Relaxed point defects in TiLi2N2 (Ibca)

Each is one defect in a periodic cell, named by the atoms that it adds and removes. Nearby atoms may have rearranged, and its site needn't be the most stable one. Unless it was free, the lattice is the bulk crystal's, which may come from another functional.

One N vacancy (Li48N47Ti24, net moment 0.8 μB), relaxed in r2SCAN:
119
Lattice="0 0 -9.5332 -9.6538 0 0 14.4807 14.0586 14.2999" pbc="T T T"
Li -1.448 0.901 -8.219
N -2.92 0.002 -7.154
N -4.823 2.355 -6.698
Li -6.261 0.889 -6.097
Li 0.964 1.524 -5.953
Li -0.944 3.167 -5.956
Ti -3.658 1.139 -5.785
Ti 3.66 3.554 -5.775
N -4.826 0.005 -4.772
N -0.001 0.005 -4.762
N -2.413 2.212 -4.767
N 2.413 2.475 -4.767
N 4.82 4.684 -4.757
Ti 1.167 3.554 -3.758
Ti -1.169 1.139 -3.749
Li -5.791 1.524 -3.58
Li -3.883 3.167 -3.577
Li -1.448 3.802 -3.455
Li 3.359 5.612 -3.497
Li -8.219 0.889 -3.436
N -0.004 2.355 -2.836
N -1.907 0.002 -2.379
N -2.92 4.68 -2.378
N 1.903 4.701 -2.391
N -4.873 2.362 -1.882
N 0.001 7.042 -1.933
Li 3.47 3.935 -1.45
Li -3.379 0.901 -1.314
Li -1.445 5.586 -1.323
Li -0.948 1.505 -1.166
Li 0.868 3.255 -1.207
Li 5.785 6.213 -1.17
Li 3.876 7.863 -1.176
Ti -5.996 1.055 -1.017
Ti -3.663 3.554 -0.998
Ti 1.169 5.843 -1.015
Ti 8.486 8.246 -1.016
N -2.413 2.461 0
N -0.01 4.718 -0.005
N 4.837 4.718 0.005
N 2.413 6.916 0
N 7.24 7.172 0
Ti -8.485 1.055 1.017
Ti -1.164 3.554 0.998
Ti 3.657 5.843 1.015
Ti 5.994 8.246 1.016
Li -3.879 1.505 1.166
Li -5.695 3.255 1.207
Li -0.958 6.213 1.17
Li 0.951 7.863 1.176
Li -3.382 5.586 1.323
Li 3.386 8.499 1.32
Li 8.215 10.258 1.317
Li 1.357 3.935 1.45
N 0.046 2.362 1.882
N 4.826 7.042 1.933
N -1.907 4.68 2.378
N 2.924 4.701 2.391
N 1.91 9.376 2.383
N 6.743 9.375 2.382
N 0.006 7.029 2.838
N 4.823 11.713 2.842
Li 8.213 8.486 3.448
Li -3.379 3.802 3.455
Li 1.468 5.612 3.497
Li 3.385 10.253 3.453
Li 3.89 6.209 3.589
Li 5.785 7.855 3.595
Li 10.609 10.884 3.59
Li 8.692 12.494 3.583
Ti -1.164 5.817 3.745
Ti 5.994 10.503 3.75
Ti 1.168 8.243 3.751
Ti 3.649 12.912 3.753
N 0.007 4.684 4.757
N -2.413 6.884 4.767
N 2.413 7.159 4.767
N -0.001 9.37 4.765
N 4.828 9.37 4.768
N 7.24 11.573 4.767
N 12.067 11.829 4.767
N 4.817 14.034 4.793
Ti 5.991 5.817 5.789
Ti 3.659 8.243 5.782
Ti 8.486 10.503 5.783
Ti 10.831 12.912 5.781
Li 0.937 6.209 5.944
Li -0.958 7.855 5.938
Li 3.872 10.884 5.943
Li 5.789 12.494 5.95
Li 8.2 13.173 6.042
Li 6.267 8.486 6.085
Li 1.442 10.253 6.08
N 4.821 7.029 6.695
N 9.658 11.713 6.691
N 2.917 9.376 7.15
N 7.738 9.375 7.151
N 6.735 14.048 7.155
N 4.827 11.715 7.61
Li 1.441 8.499 8.213
Li 6.266 10.258 8.216
Li 13.037 13.175 8.211
Li 8.702 10.893 8.355
Li 10.607 12.545 8.357
Ti 3.658 10.509 8.521
Ti 5.988 12.919 8.53
N 4.826 9.379 9.536
N 9.655 9.379 9.531
N 2.413 11.588 9.533
N 7.24 11.848 9.533
Ti 10.823 10.509 10.546
Ti 8.493 12.919 10.537
Li 5.778 10.893 10.712
Li 3.874 12.545 10.71
Li 11.098 13.175 10.855
N 9.653 11.715 11.456
N 7.746 14.048 11.911
Li 6.28 13.173 13.025
N 9.664 14.034 14.273
